Relaxed surfaces of La5C2Cl9 (P-1)

Miller indices refer to the conventional cell with roughly a = 8.6 Å, b = 8.7 Å, c = 11.9 Å, alpha = 85.0°, beta = 85.8°, gamma = 61.3°. A slab's termination, or an adsorbate's site, needn't be the most stable one. Unless it was free, the lattice is the bulk crystal's, which may come from another functional.

A (011) slab (8 C, 36 Cl and 20 La atoms), relaxed in r2SCAN with the first 27 atoms held:
64
Lattice="8.6966 0 0 3.2707 13.8309 0 0 0 30.5699" pbc="T T F"
Cl 8.028 5.902 12.344
C 5.926 8.859 12.792
Cl 6.735 13.645 12.878
La 8.207 3.027 13.043
Cl 2.543 9.585 13.242
La 9.683 13.384 13.351
Cl 2.356 3.116 13.842
La 5.841 6.91 14.122
La 5.143 10.883 14.065
Cl 5.669 3.823 14.414
Cl 2.988 6.484 14.462
Cl 8.114 10.994 14.569
Cl 8.472 0.823 14.876
Cl 8.387 7.674 15.285
Cl 5.031 0.695 15.694
Cl 8.659 4.354 16.001
Cl 5.088 8.865 16.108
Cl 11.104 11.525 16.156
La 2.236 8.438 16.448
La 2.933 4.465 16.504
Cl 5.72 12.232 16.728
La 7.09 1.965 17.218
Cl 5.533 5.764 17.328
La 8.566 12.321 17.527
Cl 1.342 1.704 17.692
C 2.151 6.489 17.778
Cl 8.746 9.447 18.226
Cl 7.38 2.888 7.858
Cl 4.336 10.696 8.905
Cl 6.493 7.502 9.309
Cl 4.375 0.689 9.396
La 7.314 0.84 9.87
La 6.827 4.662 9.941
Cl 10.187 8.037 10.283
La 6.192 11.916 10.59
Cl 1.188 2.283 10.666
La 4.314 8.558 10.856
Cl 9.092 11.669 10.904
C 6.58 2.72 11.191
Cl 4.357 5.438 11.227
La 4.218 2.447 11.828
Cl 3.562 12.764 11.818
C 6.048 10.026 11.913
C 6.511 1.503 12.028
La 8.36 9.078 12.296
C 6.983 0.03 18.511
La 8.452 6.353 18.462
Cl 4.514 2.689 18.615
C 2.034 5.304 18.629
Cl 3.499 9.627 18.839
La 3.892 12.908 18.975
C 10.173 12.668 19.374
Cl 7.673 3.749 19.626
La 3.717 6.802 19.727
Cl 6.857 13.349 19.787
La 1.889 3.407 19.968
Cl 6.49 7.352 20.332
La 6.13 0.724 20.684
La 10.123 10.752 20.744
Cl 10.044 7.743 21.055
Cl 0.338 1.066 21.202
Cl 3.98 11.447 21.496
Cl 3.737 4.617 21.657
Cl 9.13 12.551 22.653

A (011) slab (12 C, 54 Cl and 30 La atoms), relaxed in r2SCAN with the first 31 atoms held:
96
Lattice="8.6966 0 0 3.2707 13.8309 0 0 0 37.212" pbc="T T F"
Cl 5.031 0.695 15.694
Cl 8.659 4.354 16.001
Cl 5.088 8.865 16.108
Cl 11.104 11.525 16.156
La 2.236 8.438 16.448
La 2.933 4.465 16.504
Cl 5.72 12.232 16.728
La 7.09 1.965 17.218
Cl 5.533 5.764 17.328
La 8.566 12.321 17.527
Cl 1.342 1.704 17.692
C 2.151 6.489 17.778
Cl 8.746 9.447 18.226
La 8.463 6.275 18.35
C 6.949 0.045 18.562
Cl 4.5 2.677 18.606
C 2.05 5.31 18.65
La 3.807 12.911 18.862
Cl 3.524 9.739 18.986
C 10.119 12.697 19.434
Cl 7.657 3.651 19.52
La 3.704 6.865 19.685
Cl 6.737 13.422 19.884
La 1.909 3.39 19.994
Cl 6.55 6.953 20.484
La 6.066 0.89 20.708
La 10.034 10.748 20.764
Cl 9.862 7.661 21.056
Cl 7.182 10.321 21.104
Cl 0.34 1.001 21.211
Cl 3.969 4.66 21.518
Cl 7.358 2.843 7.914
Cl 4.349 10.6 8.877
Cl 4.318 0.689 9.458
Cl 6.619 7.51 9.472
La 7.271 0.819 9.935
La 6.808 4.605 10.009
Cl 10.209 7.998 10.277
La 6.152 11.883 10.571
Cl 1.136 2.347 10.775
La 4.307 8.513 10.869
Cl 9.048 11.639 10.862
Cl 4.263 5.347 11.087
C 6.535 2.681 11.283
Cl 3.52 12.787 11.713
La 4.165 2.415 11.904
C 6.016 10.005 11.92
C 6.462 1.463 12.11
La 8.326 9.033 12.215
Cl 8.064 5.816 12.325
C 5.907 8.834 12.788
Cl 6.655 13.542 12.9
La 8.154 2.984 13.178
Cl 2.543 9.753 13.19
La 9.668 13.299 13.357
Cl 2.287 2.984 14.003
La 5.159 10.888 14.089
La 5.85 6.941 14.198
Cl 5.565 3.898 14.366
Cl 3.015 6.5 14.367
Cl 8.118 10.968 14.533
Cl 8.465 0.708 14.859
Cl 8.44 7.688 15.14
Cl 3.908 11.566 21.781
Cl 9.273 4.584 22.319
Cl 3.336 1.529 22.648
Cl 4.137 8.224 22.62
Cl 9.301 12.697 22.697
La 6.419 12.258 23.126
La 7.089 8.301 23.19
Cl 6.655 2.273 23.304
La 2.628 5.842 23.926
Cl 9.738 9.57 23.925
La 0.847 2.351 24.127
Cl 5.588 5.604 24.333
C 6.308 10.313 24.443
Cl 4.178 13.329 24.894
La 3.924 10.184 25.132
C 2.532 3.874 25.155
Cl 8.739 6.531 25.35
C 6.2 9.138 25.311
Cl 7.703 13.457 25.451
La 4.865 2.923 25.597
C 2.447 2.67 25.996
Cl 3.179 7.594 26.342
Cl 7.825 3.316 26.402
La 7.889 10.64 26.384
La 6.087 7.252 26.662
Cl 10.658 11.175 26.991
La 1.658 4.542 27.327
La 2.372 0.758 27.358
Cl 5.527 11.594 27.702
Cl 4.573 4.881 27.848
Cl 4.941 1.432 28.102
Cl 7.902 8.501 28.353
Cl 1.385 2.535 29.288

A (01-1) slab (8 C, 36 Cl and 20 La atoms), relaxed in r2SCAN with the first 21 atoms held:
64
Lattice="8.6966 0 0 3.5808 14.6416 0 0 0 28.774" pbc="T T F"
La 7.595 10.309 12.365
La 6.127 13.907 12.432
Cl 8.979 14.396 12.676
Cl 10.44 9.621 12.782
Cl 9.426 5.534 13.119
La 6.477 6.074 13.157
La 5.453 2.456 13.649
Cl 5.056 9.399 13.664
Cl 8.424 2.046 13.961
Cl 3.94 12.719 14.094
Cl 3.887 5.114 14.387
Cl 7.415 12.152 14.68
Cl 8.047 8.183 14.813
Cl 2.718 0.829 15.11
La 2.321 7.773 15.125
La 1.297 4.155 15.617
Cl 7.045 4.694 15.655
Cl 6.03 0.608 15.992
Cl 11.073 10.474 16.098
La 5.228 10.963 16.342
La 3.76 14.562 16.409
Cl 5.461 2.303 7.955
Cl 5.834 5.979 8.158
Cl 3.969 12.544 8.425
La 6.664 12.287 8.979
Cl 1.774 4.261 9.341
Cl 2.886 9.228 9.281
La 5.506 8.456 9.524
Cl 3.352 0.303 9.766
La 6.223 0.747 10.148
La 4.652 4.156 10.056
Cl 9.394 12.042 10.103
C 5.926 10.584 10.515
Cl 0.193 0.273 10.983
Cl 7.769 7.703 11.059
La 3.606 11.264 11.171
C 6.029 11.883 11.228
C 6.322 2.758 11.273
La 8.746 3.323 11.414
Cl 4.232 6.78 11.396
C 6.378 4.055 11.94
Cl 2.927 2.589 12.176
Cl 4.879 7.599 16.51
C 10.085 6.181 16.783
Cl 3.44 3.417 17.4
La 7.735 6.888 17.416
C 10.154 7.477 17.457
C 5.326 12.981 17.483
Cl 8.655 2.521 17.656
La 7.728 13.661 17.715
Cl 7.562 9.856 17.756
C 5.385 14.26 18.217
La 10.246 9.496 18.635
Cl 10.65 12.823 18.566
La 3.099 6.032 18.707
Cl 4.39 9.913 18.971
Cl 5.968 5.939 19.407
La 2.042 1.67 19.467
Cl 4.741 1.052 19.566
La 4.664 12.646 19.859
Cl 7.419 12.218 20.223
Cl 1.637 4.382 20.419
Cl 2.27 7.913 20.782
Cl 0.917 0.233 21.584

A (100) slab (8 C, 36 Cl and 20 La atoms), relaxed in r2SCAN with the first 33 atoms held:
64
Lattice="8.7422 0 0 1.1026 11.9845 0 0 0 32.5326" pbc="T T F"
Cl 4.171 0.286 12.454
Cl 3.389 3.544 13.071
La 6.933 6.385 13.245
La 3.523 9.56 13.426
C 6.822 4.06 13.553
Cl 8.929 9.414 13.661
Cl 0.987 0.399 13.782
C 6.726 2.61 13.776
La 6.612 0.265 14.023
Cl 0.894 6.08 14.126
Cl 4.172 6.726 14.096
La 0.343 3.257 14.232
La 5.245 3.789 15.434
Cl 5.929 9.704 15.445
Cl 4.606 1.037 15.95
Cl 2.521 9.182 16.17
Cl 6.808 6.421 16.266
Cl 2.354 3.66 16.363
Cl 9.011 11.805 16.583
Cl 7.688 3.138 17.087
La 8.372 9.053 17.099
La 4.532 9.585 18.3
Cl 0.703 6.116 18.436
Cl 3.98 6.761 18.406
La 5.903 0.592 18.51
Cl 2.785 0.458 18.751
C 6.891 10.232 18.757
Cl 4.687 3.427 18.872
C 6.795 8.782 18.979
La 1.352 3.282 19.107
La 6.684 6.457 19.287
Cl 1.486 9.297 19.462
Cl 8.343 0.571 20.079
Cl 1.872 8.654 8.063
Cl 6.982 9.117 8.502
Cl 4.357 11.922 8.765
La 4.26 9.117 9.452
La 9.091 9.223 10.526
Cl 5.157 5.648 10.605
Cl 8.582 6.413 10.761
Cl 7.339 0.159 10.941
La 1.6 0.302 10.955
Cl 0.388 3.09 11.199
C 2.673 9.979 11.15
C 2.646 8.532 11.342
La 6.026 2.965 11.564
La 2.54 6.255 11.74
Cl 6.066 8.95 11.848
Cl 7.586 3.881 20.644
La 7.634 9.921 20.982
La 2.289 6.533 21.07
C 2.245 4.242 21.189
C 2.195 2.802 21.287
Cl 4.526 9.733 21.286
Cl 5.238 0.656 21.463
La 2.198 0.576 21.749
Cl 5.044 6.326 21.735
Cl 8.226 7.249 21.72
La 4.571 3.511 21.976
La 0.712 3.673 23.149
Cl 8.805 0.788 23.506
Cl 1.892 6.181 23.887
Cl 6.679 3.855 23.956
Cl 3.191 2.265 24.189

A (111) slab (8 C, 36 Cl and 20 La atoms), relaxed in r2SCAN with the first 32 atoms held:
64
Lattice="8.895 0 0 -4.3105 13.5429 0 0 0 30.9972" pbc="T T F"
C 4.778 7.189 12.505
La 2.558 8.36 12.676
Cl 3.059 11.724 12.698
La 0.362 4.462 12.972
C 4.972 8.479 13.183
La 7.52 1.103 13.284
Cl 3.069 3.509 13.28
Cl 4.665 0.425 13.539
Cl -0.664 7.329 13.58
Cl 6.387 4.05 13.718
Cl 1.307 0.043 14.247
La 5.218 10.552 14.257
Cl -0.735 10.656 14.452
La 5.578 6.685 14.807
Cl 2.417 6.361 14.936
Cl 0.271 3.038 15.499
Cl 2.563 9.809 15.499
Cl 2.71 13.257 16.061
La -0.452 12.934 16.19
Cl 5.862 8.963 16.545
La -0.092 9.067 16.74
Cl -0.765 6.033 16.75
Cl 3.05 2.026 17.28
Cl -3.104 12.289 17.418
Cl 4.773 5.651 17.458
Cl 6.368 2.567 17.718
La 1.917 4.973 17.713
C 0.155 11.14 17.814
La 0.18 1.614 18.025
Cl 2.067 7.894 18.299
La 2.568 11.258 18.321
C 0.348 12.43 18.492
Cl 7.883 0.422 7.914
Cl 2.283 2.607 9.192
La -0.57 2.721 9.571
Cl 4.283 9.49 9.86
La 4.193 12.5 10.205
Cl -1.618 5.611 10.332
Cl 5.594 2.306 10.659
Cl 0.491 9.3 10.827
Cl 1.913 5.965 10.984
C -0.05 1.041 11.2
Cl -2.23 11.673 11.316
La -2.288 8.5 11.353
La 4.628 5.111 11.489
La 2.376 1.197 11.774
C 0.156 2.369 11.839
C 0.386 3.705 19.075
Cl -1.337 8.273 19.218
La 7.025 4.825 19.446
La 4.855 0.922 19.721
C 0.575 5.007 19.745
La -1.254 11.158 19.923
Cl 3.227 13.519 19.892
Cl 4.826 10.37 20.029
Cl 1.852 0.673 20.248
Cl 3.86 3.766 20.224
La 0.761 7.06 20.912
Cl 1.263 9.989 20.887
La 1.161 3.298 21.368
Cl 7.16 2.884 21.584
Cl -1.775 6.42 21.871
Cl -0.068 12.911 21.957
Cl 1.811 5.517 22.995

A (100) slab (16 C, 72 Cl and 40 La atoms), relaxed in r2SCAN with the first 62 atoms held:
128
Lattice="12.0351 0 0 -1.6018 17.4108 0 0 0 31.0835" pbc="T T F"
Cl 3.039 5.655 12.346
Cl 2.238 14.361 12.346
La 6.192 2.387 12.521
La 5.391 11.092 12.521
La 9.041 6.073 12.701
La 8.24 14.778 12.701
C 3.867 2.284 12.829
C 3.066 10.989 12.829
Cl 9.392 0.676 12.936
Cl 8.591 9.381 12.936
C 2.414 2.247 13.051
Cl -0.313 7.759 13.057
C 1.613 10.953 13.051
Cl -1.114 16.465 13.057
La 0.069 2.146 13.298
La -0.732 10.851 13.298
Cl 6.279 5.167 13.372
Cl 5.336 8.372 13.402
Cl 5.478 13.873 13.372
Cl 4.535 17.077 13.402
La 2.474 8.663 13.508
La 1.673 17.368 13.508
Cl 9.405 3.69 14.721
La 3.452 3.829 14.709
Cl 8.604 12.396 14.721
La 2.651 12.535 14.709
Cl 0.653 4.214 15.225
Cl -0.148 12.919 15.225
Cl 8.573 7.036 15.445
Cl 7.773 15.742 15.445
Cl 6.217 2.514 15.542
Cl 5.416 11.219 15.542
Cl 3.059 6.697 15.638
Cl 2.258 15.402 15.638
Cl 11.78 0.814 15.858
Cl 10.979 9.519 15.858
La 8.981 1.198 16.374
Cl 3.028 1.338 16.363
La 8.18 9.904 16.374
Cl 2.227 10.043 16.363
La 9.159 5.07 17.576
La 8.358 13.776 17.576
Cl 6.296 5.361 17.682
Cl 5.354 8.566 17.712
Cl 5.496 14.067 17.682
Cl 4.553 17.271 17.712
La 0.33 2.882 17.785
La -0.471 11.587 17.785
C 10.019 2.781 18.032
Cl -0.09 5.974 18.026
C 9.218 11.486 18.032
Cl -0.891 14.679 18.026
Cl 3.041 4.352 18.148
Cl 2.24 13.057 18.148
C 8.566 2.744 18.255
C 7.765 11.449 18.255
La 2.591 7.66 18.382
La 1.79 16.365 18.382
La 6.241 2.641 18.563
La 5.44 11.347 18.563
Cl 8.594 8.078 18.737
Cl 7.793 16.783 18.737
Cl 10.808 6.094 7.491
Cl 9.977 14.801 7.5
Cl 9.014 2.373 7.894
Cl 6.164 6.545 7.891
Cl 8.287 11.121 7.899
La 8.462 5.204 8.777
La 7.764 13.795 8.883
Cl 1.908 5.2 9.034
Cl 1.049 13.851 9.053
Cl 4.67 12.778 9.864
Cl 6.416 0.691 10.033
Cl 5.412 3.871 10.044
La -0.29 6.944 10.045
La 9.279 0.531 10.062
La 8.482 9.179 10.052
Cl 5.631 9.505 10.07
La -1.084 15.671 10.069
Cl 0.062 1.311 10.274
Cl -0.744 10.076 10.303
C 9.393 6.895 10.4
C 8.563 15.592 10.38
Cl 2.3 8.627 10.505
Cl 1.503 17.285 10.518
C 7.942 6.812 10.646
C 7.099 15.528 10.559
La 1.911 11.669 10.736
La 2.687 3.057 10.763
La 5.622 6.711 10.792
La 4.783 15.431 10.997
Cl 8.691 3.445 11.164
Cl 7.909 12.169 11.222
Cl -0.261 4.565 11.751
Cl -1.108 13.334 11.807
Cl 0.705 0.399 19.276
Cl -0.142 9.168 19.333
Cl 3.724 1.564 19.862
Cl 2.942 10.288 19.92
La 5.248 15.713 20.086
La 9.722 2.064 20.348
La 6.011 7.023 20.291
La 8.945 10.676 20.32
C 3.691 6.921 20.438
C 2.931 15.615 20.525
Cl 9.332 5.106 20.579
Cl 8.527 13.859 20.565
C 2.239 6.838 20.683
C 1.467 15.552 20.703
Cl 0.341 3.657 20.78
Cl -0.465 12.422 20.809
Cl 6.001 4.228 21.013
La 3.15 4.554 21.032
La -0.113 6.789 21.039
Cl 6.221 9.862 21.04
La 2.353 13.202 21.022
La -0.92 15.473 21.014
Cl 5.216 13.042 21.05
Cl 6.962 0.955 21.22
Cl 9.724 8.533 22.05
Cl 8.982 17.293 22.03
La 2.266 17.348 22.201
La 3.17 8.529 22.306
Cl 3.345 2.613 23.184
Cl 5.468 7.188 23.193
Cl 2.618 11.36 23.19
Cl 0.824 7.639 23.592
Cl 0.054 16.343 23.584

A (101) slab (8 C, 36 Cl and 20 La atoms), relaxed in r2SCAN with the first 24 atoms held:
64
Lattice="8.7422 0 0 -3.0688 13.9646 0 0 0 28.7285" pbc="T T F"
C -1.452 8.815 11.987
Cl 1.885 7.647 12.068
La 1.074 1.307 12.23
Cl 5.465 3.941 12.386
Cl 0 4.498 12.713
Cl 6.924 0.692 12.937
La -1.338 10.914 13.061
Cl 4.287 10.67 13.19
Cl 0.447 13.824 13.259
La -0.648 7.238 13.699
Cl 4.758 6.988 13.816
Cl 2.637 3.058 14.364
Cl 1.103 10.04 14.364
Cl -2.553 13.091 14.912
La 2.854 12.842 15.03
Cl 1.758 6.256 15.469
Cl 6.66 9.41 15.539
La 3.543 9.166 15.668
Cl 7.092 5.423 15.791
Cl 5.274 1.617 16.016
Cl -0.191 2.174 16.343
La 4.2 4.808 16.499
C 3.657 11.265 16.741
Cl 0.32 12.433 16.661
Cl 1.611 0.762 6.915
Cl 4.865 3.14 8.352
Cl -1.461 10.315 8.392
La 2 2.982 8.591
Cl 2.143 13.47 8.828
Cl 0.823 5.783 9.09
La -0.618 13.183 9.1
Cl 3.019 9.351 9.249
Cl 4.328 6.093 9.848
Cl 8.004 2.443 9.947
La 0.22 8.8 10.049
C 2.533 1.316 10.242
La 7.047 5.351 10.437
La 4.942 1.527 10.795
C 2.657 2.627 10.91
Cl 0.712 11.377 11.097
Cl -2.637 12.65 11.078
C -1.551 7.502 11.346
La 4.894 8.537 11.26
La 2.805 4.698 11.949
La 2.481 1.381 16.767
C 3.746 12.591 17.331
La 6.068 11.593 17.454
Cl 1.408 8.787 17.59
Cl 4.811 7.433 17.659
C 2.604 3.51 17.829
La 0.289 4.523 17.922
La 6.916 0.684 18.397
C 2.693 4.844 18.487
La 2.08 11.381 18.801
Cl 0.901 0.072 18.856
Cl 5.999 3.729 18.866
Cl 4.072 0.557 19.201
La 2.605 7.037 19.415
Cl -0.784 10.802 19.487
Cl -0.1 6.621 19.834
La 3.262 3.113 20.045
Cl 0.495 3.101 20.524
Cl 3.452 9.493 20.543
Cl 3.511 13.051 20.716

A (001) slab (8 C, 36 Cl and 20 La atoms), relaxed in r2SCAN with the first 14 atoms held:
64
Lattice="8.7422 0 0 0.3994 15.2617 0 0 0 27.7703" pbc="T T F"
Cl 0.668 3.073 13.266
Cl 5.239 10.704 13.266
Cl 4.287 0.883 13.822
La 8.114 5.615 13.806
Cl 8.858 8.514 13.822
La 3.942 13.246 13.806
Cl 2.489 5.851 13.949
Cl 5.673 7.182 13.885
Cl 7.06 13.481 13.949
Cl 1.502 14.813 13.885
La 7.404 1.119 13.965
La 3.233 8.75 13.965
Cl 6.108 3.66 14.505
Cl 1.936 11.291 14.505
Cl 8.746 2.936 7.68
La 7.103 0.708 7.915
Cl 4.399 1.148 8.018
La 2.872 8.058 7.972
Cl 0.251 8.75 8.016
Cl 8.564 13.441 8.157
Cl 4.016 5.645 8.274
C 7.15 0.882 10.179
C 3.04 8.48 10.152
Cl 6.375 8.008 10.417
Cl 1.791 0.326 10.49
La 8.796 2.709 10.56
La 4.653 10.35 10.643
Cl 7.53 11.17 10.659
Cl 3.02 3.535 10.843
La 4.807 1.258 10.895
La 0.692 8.986 10.904
Cl 0.748 6.06 10.973
Cl 2.139 11.847 10.992
Cl 5.232 13.572 10.953
La 8.515 13.997 11.029
La 4.01 6.303 11.108
Cl 6.413 4.415 11.208
C 7.229 0.995 11.627
C 3.116 8.615 11.593
C 4.117 13.37 16.144
C 8.231 5.749 16.178
Cl 4.933 9.949 16.562
La 2.832 0.367 16.742
La 7.337 8.062 16.662
Cl 6.115 0.792 16.818
Cl 0.466 2.517 16.779
Cl 1.857 8.304 16.798
La 1.913 5.379 16.867
Cl 8.326 10.829 16.927
La 6.539 13.106 16.875
Cl 3.817 3.194 17.111
La 6.694 4.014 17.127
La 2.551 11.655 17.211
Cl 0.814 14.039 17.281
Cl 4.972 6.356 17.353
C 8.306 5.885 17.618
C 4.196 13.483 17.592
Cl 7.331 8.72 19.496
Cl 2.783 0.923 19.613
Cl 2.353 5.614 19.755
La 8.475 6.306 19.798
Cl 6.947 13.216 19.752
La 4.244 13.656 19.856
Cl 2.601 11.429 20.091

A (110) slab (8 C, 36 Cl and 20 La atoms), relaxed in r2SCAN with the first 31 atoms held:
64
Lattice="8.895 0 0 0.1817 12.0337 0 0 0 31.7802" pbc="T T F"
Cl 5.609 10.244 12.393
La 0.18 1.262 12.997
C 0.167 10.953 13.211
La 5.397 4.129 13.303
C 8.868 9.503 13.357
Cl 5.68 6.987 13.498
Cl 2.235 3.93 13.589
La 8.622 7.181 13.604
La 2.387 9.881 13.715
Cl 2.887 0.636 13.779
Cl 6.206 1.329 13.846
La 7.52 10.665 15.109
Cl 7.949 4.655 15.284
Cl 1.886 7.062 15.55
Cl 4.665 10.24 15.695
Cl 0.089 1.466 15.89
Cl 4.591 4.726 16.085
Cl 7.37 7.905 16.23
Cl 1.307 10.311 16.496
La 1.736 4.301 16.672
Cl 2.868 1.603 17.934
Cl 6.186 2.296 18.001
La 6.869 5.085 18.066
La 0.634 7.785 18.176
Cl 7.02 11.037 18.191
Cl 3.575 7.979 18.282
C 0.387 5.464 18.423
La 3.859 10.838 18.477
C 0.194 4.013 18.569
La 8.894 1.671 18.783
Cl 3.646 4.723 19.387
Cl 3.172 4.297 7.957
Cl 5.687 6.731 8.204
Cl 4.965 1.166 8.411
Cl 8.647 4.182 8.774
La 5.804 3.898 8.97
Cl 1.709 1.437 10.52
La 2.195 4.246 10.543
Cl 7.411 0.786 10.62
La 4.833 7.078 10.788
Cl 7.813 7.367 10.809
Cl 2.447 10.068 10.781
C 4.659 4.804 11.035
C 4.558 3.36 11.103
La 8.4 10.132 11.056
La 4.477 1.034 11.153
Cl 2.169 7.009 12.031
Cl 8.096 4.074 12.112
Cl 1.21 11.022 19.922
Cl 7.244 8.164 20.094
La 4.605 1.965 20.406
C 4.637 11.709 20.619
La 0.84 4.841 20.711
C 4.576 10.254 20.763
Cl 6.752 5.014 21.02
Cl 1.561 7.575 21.032
La 4.493 7.95 20.969
Cl 7.377 1.673 21.276
La 6.926 10.906 21.316
Cl 1.949 2.184 21.593
La 3.045 11.114 22.493
Cl 0.237 10.754 23.237
Cl 3.712 8.512 23.579
Cl 5.437 11.907 23.739

A (001) slab (4 C, 18 Cl and 10 La atoms), relaxed in r2SCAN with the first 7 atoms held:
32
Lattice="8.6966 0 0 4.1933 7.6708 0 0 0 27.7703" pbc="T T F"
Cl 6.321 2.06 13.266
La 3.468 2.142 13.806
Cl 9.978 4.185 13.822
Cl 0.923 0.752 13.885
Cl 4.757 4.99 13.949
La 11.267 7.034 13.965
Cl 8.414 7.115 14.505
Cl 6.155 1.408 7.69
La 11.512 6.577 7.922
Cl 9.784 4.454 8.038
Cl 5.537 6.38 8.211
C 11.355 6.719 10.206
La 6.326 1.367 10.549
Cl 9.238 1.781 10.546
Cl 7.004 4.361 10.778
La 9.861 4.862 10.877
La 5.029 6.552 11.025
Cl 3.748 3.495 11.067
Cl 3.726 0.042 11.255
C 11.293 6.84 11.651
C 3.404 2.329 16.196
La 9.666 2.672 16.648
Cl 6.718 1.601 16.844
La 4.861 4.295 16.84
Cl 10.947 5.666 16.927
Cl 7.687 4.899 17.022
La 4.173 0.143 17.112
Cl 5.475 7.468 17.424
C 3.325 2.459 17.633
Cl 9.093 3.035 19.552
La 3.07 2.771 19.801
Cl 4.912 4.766 19.781

A (110) slab (16 C, 72 Cl and 40 La atoms), relaxed in r2SCAN with the first 58 atoms held:
128
Lattice="12.0351 0 0 -0.2685 17.788 0 0 0 30.5675" pbc="T T F"
La 0.464 4.32 12.391
La 0.33 13.214 12.391
C 10.153 4.479 12.605
C 10.019 13.373 12.605
La 3.274 8.041 12.697
La 3.14 16.935 12.697
C 8.7 4.651 12.751
C 8.566 13.545 12.751
Cl 6.137 7.801 12.892
Cl 6.002 16.695 12.892
Cl 3.162 2.305 12.983
La 6.375 4.862 12.998
Cl 3.028 11.199 12.983
La 6.241 13.756 12.998
La 9.115 2.243 13.108
La 8.981 11.137 13.108
Cl 11.914 1.603 13.172
Cl 0.488 7.19 13.24
Cl 11.78 10.497 13.172
Cl 0.354 16.084 13.24
La 9.842 6.017 14.502
La 9.708 14.911 14.502
Cl 3.84 5.497 14.677
Cl 3.705 14.391 14.677
Cl 6.289 2.702 14.944
Cl 6.154 11.596 14.944
Cl 9.374 8.865 15.089
Cl 9.24 17.759 15.089
Cl 0.667 4.413 15.284
Cl 0.532 13.307 15.284
Cl 3.86 8.856 15.479
Cl 3.725 17.75 15.479
Cl 7.08 6.125 15.624
Cl 6.945 15.019 15.624
Cl 9.529 3.33 15.89
Cl 9.394 12.224 15.89
La 3.526 2.81 16.065
La 3.392 11.704 16.065
Cl 0.845 1.637 17.328
Cl 0.711 10.531 17.328
Cl 1.454 7.224 17.395
Cl 1.32 16.118 17.395
La 4.253 6.584 17.459
La 4.119 15.478 17.459
La 6.993 3.965 17.57
Cl 10.206 6.522 17.585
La 6.859 12.859 17.57
Cl 10.072 15.416 17.585
Cl 7.232 1.026 17.676
Cl 7.097 9.92 17.676
C 4.668 4.176 17.816
C 4.534 13.07 17.816
La 10.094 0.786 17.87
La 9.96 9.68 17.87
C 3.215 4.347 17.962
C 3.081 13.241 17.962
La 0.869 4.507 18.177
La 0.735 13.401 18.177
Cl 0.605 17.394 7.704
Cl 3.452 4.232 7.907
Cl 3.216 13.131 7.969
Cl 5.82 1.492 8.129
Cl 5.599 10.357 8.099
Cl 8.575 7.425 8.542
Cl 8.403 16.261 8.518
La 2.603 15.805 8.884
La 2.951 6.751 9.046
Cl 0.046 6.197 9.686
Cl 0.841 2.832 9.908
Cl 0.654 11.593 9.899
Cl -0.121 14.892 9.915
La 3.663 2.05 9.952
La 3.51 11.013 9.987
La 6.367 8.572 10.12
La 6.189 17.392 10.107
Cl 9.421 2.26 10.158
Cl 6.294 5.559 10.151
Cl 9.258 11.062 10.188
Cl 6.184 14.371 10.174
La 9.227 5.196 10.395
C 3.927 8.56 10.359
C 2.449 8.721 10.423
La 9.093 14.119 10.402
C 3.789 17.44 10.354
La 0.261 0.074 10.538
C 2.319 17.623 10.507
La 0.104 8.935 10.75
Cl 3.188 5.313 11.444
Cl 3.025 14.203 11.362
Cl 6.311 2.228 11.572
Cl 6.155 11.108 11.581
Cl 9.434 7.915 11.82
Cl 9.293 16.839 11.778
Cl 3.8 9.806 18.747
Cl 3.941 0.882 18.789
Cl 7.079 6.613 18.986
Cl 6.923 15.492 18.996
Cl 10.046 12.408 19.124
Cl 10.209 3.518 19.206
La 1.095 8.786 19.818
La 0.938 17.647 20.029
C 10.915 0.098 20.061
C 10.785 9 20.144
C 9.445 0.281 20.213
La 4.141 3.602 20.165
C 9.307 9.16 20.209
La 4.007 12.525 20.172
Cl 7.05 3.35 20.393
Cl 3.976 6.659 20.379
La 6.867 9.149 20.447
Cl 6.94 12.162 20.417
Cl 3.813 15.461 20.409
La 7.045 0.329 20.46
La 9.724 6.708 20.581
La 9.571 15.671 20.616
Cl 1.32 2.829 20.652
Cl 0.545 6.128 20.669
Cl 0.358 14.889 20.659
Cl 1.153 11.524 20.882
La 10.283 10.97 21.521
La 10.631 1.916 21.684
Cl 4.831 1.459 22.05
Cl 4.659 10.295 22.026
Cl 7.414 16.228 22.438
Cl 7.635 7.364 22.468
Cl 10.019 4.59 22.598
Cl 9.782 13.489 22.66
Cl 0.594 0.327 22.863

A (10-1) slab (8 C, 36 Cl and 20 La atoms), relaxed in r2SCAN with the first 34 atoms held:
64
Lattice="8.7422 0 0 -3.4682 14.4466 0 0 0 30.6092" pbc="T T F"
Cl 4.171 4.268 12.142
Cl -1.934 11.491 12.142
La 8 0.805 12.199
C 1.617 1.596 12.246
La 5.245 8.816 12.824
C 1.521 0.481 13.2
Cl 0.987 5.065 13.21
Cl 4.954 1.174 13.337
La 6.612 5.078 13.486
Cl 2.354 9.197 13.681
Cl 3.98 12.91 13.78
Cl 0.703 12.377 14.146
La 2.42 2.479 14.398
Cl -1.055 9.136 14.572
Cl 7.827 2.479 14.674
Cl 4.606 6.751 14.715
La -2.058 13.116 14.688
Cl -0.834 6.052 15.895
Cl 4.687 10.324 15.935
La 2.362 14.134 15.921
Cl 4.827 3.667 16.037
La 1.352 10.324 16.211
Cl 3.069 0.426 16.463
Cl 5.066 14.34 16.83
Cl 1.418 3.606 16.928
La 5.903 7.725 17.124
Cl -1.182 11.629 17.272
Cl 2.785 7.738 17.399
C 2.251 12.322 17.409
La 7.269 3.987 17.785
C 2.155 11.207 18.364
La 4.514 11.998 18.41
Cl 5.706 1.312 18.468
Cl -0.399 8.535 18.468
Cl 6.23 8.154 7.781
Cl -1.489 12.902 9.158
Cl 3.399 1.94 9.302
Cl 0.4 5.98 9.588
La -1.564 9.986 9.677
La 6.136 6.262 9.913
Cl 1.088 9.913 10.185
Cl 2.612 13.944 10.508
La 1.684 3.454 10.837
Cl 3.583 7.471 10.808
Cl 7.386 3.41 10.956
C -1.805 8.151 11.16
La -0.231 14.314 11.343
La 0.482 7.742 11.974
C 6.81 7.002 12.092
C 5.704 5.801 18.517
La 3.29 5.061 18.636
La 0.535 12.936 19.267
C 5.577 4.652 19.449
Cl 5.129 9.393 19.653
Cl 0.189 5.332 19.802
La 2.088 9.349 19.772
Cl -2.308 13.305 20.102
Cl 2.684 2.89 20.424
La 6.378 6.541 20.696
La 5.336 2.817 20.932
Cl 3.373 6.823 21.021
Cl 0.374 10.864 21.308
Cl 1.792 14.348 21.452
Cl 6.284 4.649 22.828
